Relaxed structures from a DFT study of these cases:
- tris(cyclopentadienyl)lanthanum adsorbed on amorphous SiO2 with 4.1 OH per nm²
- the reaction O-H* + LaCp3 → O-La(C5H5)2* + CpH (LaCp3 = tris(cyclopentadienyl)lanthanum) on amorphous SiO2 with 4.1 OH per nm²

They can include metastable forms and reference structures, such as a clean host or a free molecule. Learned potentials proposed many of the starting structures, and made any amorphous part.

A slab (C10H21LaO60Si29), relaxed in r2SCAN+rVV10 with the first 34 atoms held:
121
Lattice="12.0481 0 0 -0.1842 12.0409 0 0 0 32.5" pbc="T T F"
H 6.495 8.504 6
H 1.397 2.37 6.221
H 5.891 4.253 6.189
H 11.44 11.547 6.236
O 0.269 11.59 6.618
O 0.771 2.226 6.933
O 8.161 3.645 7.092
H 10.634 4.226 7.212
Si 6.606 3.958 7.436
Si 6.571 8.685 7.449
Si 0.771 0.764 7.654
O 7.192 10.182 7.744
H 2.94 4.14 7.884
Si 9.444 3.98 8.027
O 5.941 2.668 8.148
O 7.549 7.546 8.092
O 5.076 8.57 8.086
O 2.237 0.405 8.21
O 6.488 5.182 8.481
O 9.145 0.083 8.704
O 11.695 0.874 8.784
O 9.067 5.368 8.81
O 3.884 10.753 8.875
O 9.703 2.679 8.951
Si 7.654 6.183 8.968
Si 7.948 10.878 9
Si 3.326 0.06 9.346
Si 10.2 1.178 9.301
Si 4.285 9.267 9.312
O 8.806 9.659 9.647
O 2.968 8.441 9.835
O 6.863 11.426 10.101
O 5.329 9.28 10.562
O 2.308 11.819 10.685
Si 3.021 4.3 9.325
O 3.053 5.896 9.453
O 4.473 1.159 9.657
Si 5.359 2.51 9.659
O 4.379 3.737 9.994
O 1.799 3.612 10.136
O 7.328 6.443 10.526
Si 2.855 7.02 10.562
O 6.535 2.61 10.777
O 10.344 1.1 10.903
O 1.388 6.788 11.216
Si 9.168 9.474 11.224
O 11.718 3.286 11.514
O 10.635 10.05 11.501
Si 1.284 3.329 11.648
O 4.118 7.039 11.595
O 9.008 7.965 11.745
Si 7.086 11.504 11.708
O 9.032 3.187 11.758
Si 10.446 2.379 11.903
Si 4.986 8.39 11.922
O 7.977 0.863 12.033
Si 7.607 2.435 11.973
Si 7.689 7.04 11.981
Si 1.992 0.304 12.127
O 8.116 10.334 12.115
O 1.951 1.939 12.195
O 0.3 11.844 12.339
O 6.415 7.923 12.518
O 1.645 4.604 12.611
Si 1.134 6.152 12.689
O 5.839 11.396 12.737
Si 11.391 10.644 12.796
O 4.028 9.269 12.884
O 8.05 5.907 13.052
O 11.67 6.199 13.282
O 0.206 9.398 13.347
O 2.726 11.617 13.251
O 10.728 1.87 13.4
O 7.053 2.768 13.46
O 1.908 7.234 13.641
O 10.338 11.282 13.874
H 4.024 5.667 13.999
Si 3.363 10.292 13.952
H 4.461 3.029 14.1
H 7.804 10.157 14.249
Si 1.127 8.498 14.326
Si 5.919 11.348 14.394
Si 10.282 0.753 14.468
Si 8.455 5.75 14.631
O 8.729 1.047 14.807
Si 7.351 1.894 14.813
C 3.731 5.006 14.802
C 3.97 3.619 14.862
O 9.139 4.247 14.855
Si 11.271 6.52 14.852
O 9.692 6.795 14.934
O 2.273 9.497 14.866
O 7.135 10.417 14.891
O 6.173 0.813 14.983
O 4.523 10.772 14.951
H 10.061 4.242 15.163
O 0.097 7.804 15.377
O 7.204 5.896 15.576
O 11.21 0.995 15.771
O 11.582 5.2 15.76
H 0.448 4.899 15.87
H 8.079 3.502 15.957
C 3.038 5.38 15.98
O 7.296 2.907 16.1
C 3.43 3.128 16.073
H 2.723 6.381 16.244
H 3.445 2.097 16.399
H 11.202 0.351 16.48
C 2.849 4.213 16.764
La 5.654 4.802 16.823
H 2.37 4.17 17.733
H 6.706 7.348 18.816
H 8.349 5.236 18.891
C 6.42 6.331 19.044
C 7.285 5.218 19.081
C 5.114 5.881 19.349
C 6.516 4.078 19.412
H 4.229 6.498 19.421
H 6.891 3.07 19.529
C 5.176 4.488 19.582
H 4.346 3.851 19.854

A slab (C10H21LaO60Si29), relaxed in r2SCAN+rVV10 with the first 34 atoms held:
121
Lattice="12.0481 0 0 -0.1842 12.0409 0 0 0 32.5" pbc="T T F"
H 6.495 8.504 6
H 1.397 2.37 6.221
H 5.891 4.253 6.189
H 11.44 11.547 6.236
O 0.269 11.59 6.618
O 0.771 2.226 6.933
O 8.161 3.645 7.092
H 10.634 4.226 7.212
Si 6.606 3.958 7.436
Si 6.571 8.685 7.449
Si 0.771 0.764 7.654
O 7.192 10.182 7.744
H 2.94 4.14 7.884
Si 9.444 3.98 8.027
O 5.941 2.668 8.148
O 7.549 7.546 8.092
O 5.076 8.57 8.086
O 2.237 0.405 8.21
O 6.488 5.182 8.481
O 9.145 0.083 8.704
O 11.695 0.874 8.784
O 9.067 5.368 8.81
O 3.884 10.753 8.875
O 9.703 2.679 8.951
Si 7.654 6.183 8.968
Si 7.948 10.878 9
Si 3.326 0.06 9.346
Si 10.2 1.178 9.301
Si 4.285 9.267 9.312
O 8.806 9.659 9.647
O 2.968 8.441 9.835
O 6.863 11.426 10.101
O 5.329 9.28 10.562
O 2.308 11.819 10.685
Si 3.021 4.3 9.325
O 3.052 5.896 9.453
O 4.473 1.159 9.658
Si 5.359 2.511 9.659
O 4.379 3.737 9.994
O 1.799 3.612 10.137
O 7.329 6.443 10.527
Si 2.854 7.02 10.562
O 6.536 2.611 10.775
O 10.345 1.101 10.903
O 1.389 6.788 11.217
Si 9.169 9.475 11.224
O 11.719 3.286 11.516
O 10.636 10.051 11.499
Si 1.286 3.33 11.65
O 4.118 7.038 11.594
O 9.009 7.966 11.745
Si 7.087 11.503 11.708
O 9.033 3.187 11.759
Si 10.448 2.379 11.904
Si 4.986 8.39 11.922
O 7.976 0.864 12.032
Si 7.608 2.435 11.972
Si 7.69 7.04 11.982
Si 1.994 0.304 12.127
O 8.117 10.334 12.115
O 1.954 1.94 12.196
O 0.302 11.844 12.341
O 6.415 7.923 12.518
O 1.649 4.604 12.613
Si 1.136 6.152 12.691
O 5.84 11.395 12.737
Si 11.391 10.644 12.796
O 4.028 9.269 12.882
O 8.049 5.909 13.055
O 2.729 11.618 13.25
O 11.672 6.197 13.285
O 0.205 9.397 13.346
O 10.73 1.868 13.401
O 7.052 2.768 13.458
O 1.909 7.235 13.642
O 10.337 11.282 13.872
H 4.037 5.661 14.008
Si 3.363 10.292 13.951
H 4.418 3.015 14.148
Si 1.126 8.499 14.326
H 7.809 10.163 14.253
Si 5.919 11.347 14.393
Si 10.28 0.752 14.468
Si 8.458 5.749 14.633
O 8.726 1.044 14.805
Si 7.349 1.893 14.811
C 3.735 5.018 14.823
C 3.946 3.628 14.903
O 9.141 4.244 14.852
Si 11.275 6.519 14.855
O 9.696 6.793 14.936
O 2.272 9.499 14.864
O 7.136 10.418 14.892
O 6.171 0.813 14.981
O 4.524 10.769 14.95
H 10.063 4.236 15.161
O 0.098 7.805 15.378
O 7.209 5.891 15.581
O 11.204 0.997 15.773
O 11.588 5.201 15.765
H 0.456 4.912 15.889
H 8.081 3.501 15.951
C 3.059 5.425 16
O 7.298 2.906 16.097
C 3.402 3.167 16.125
H 2.768 6.437 16.25
H 11.128 0.404 16.521
H 3.395 2.141 16.466
C 2.849 4.275 16.803
La 5.667 4.799 16.84
H 2.375 4.256 17.775
H 8.393 5.273 18.857
H 6.655 7.306 18.923
C 7.337 5.195 19.074
C 6.421 6.267 19.108
H 7.055 3.014 19.426
C 6.631 4.007 19.371
C 5.146 5.743 19.426
C 5.278 4.345 19.593
H 4.236 6.313 19.552
H 4.485 3.659 19.854
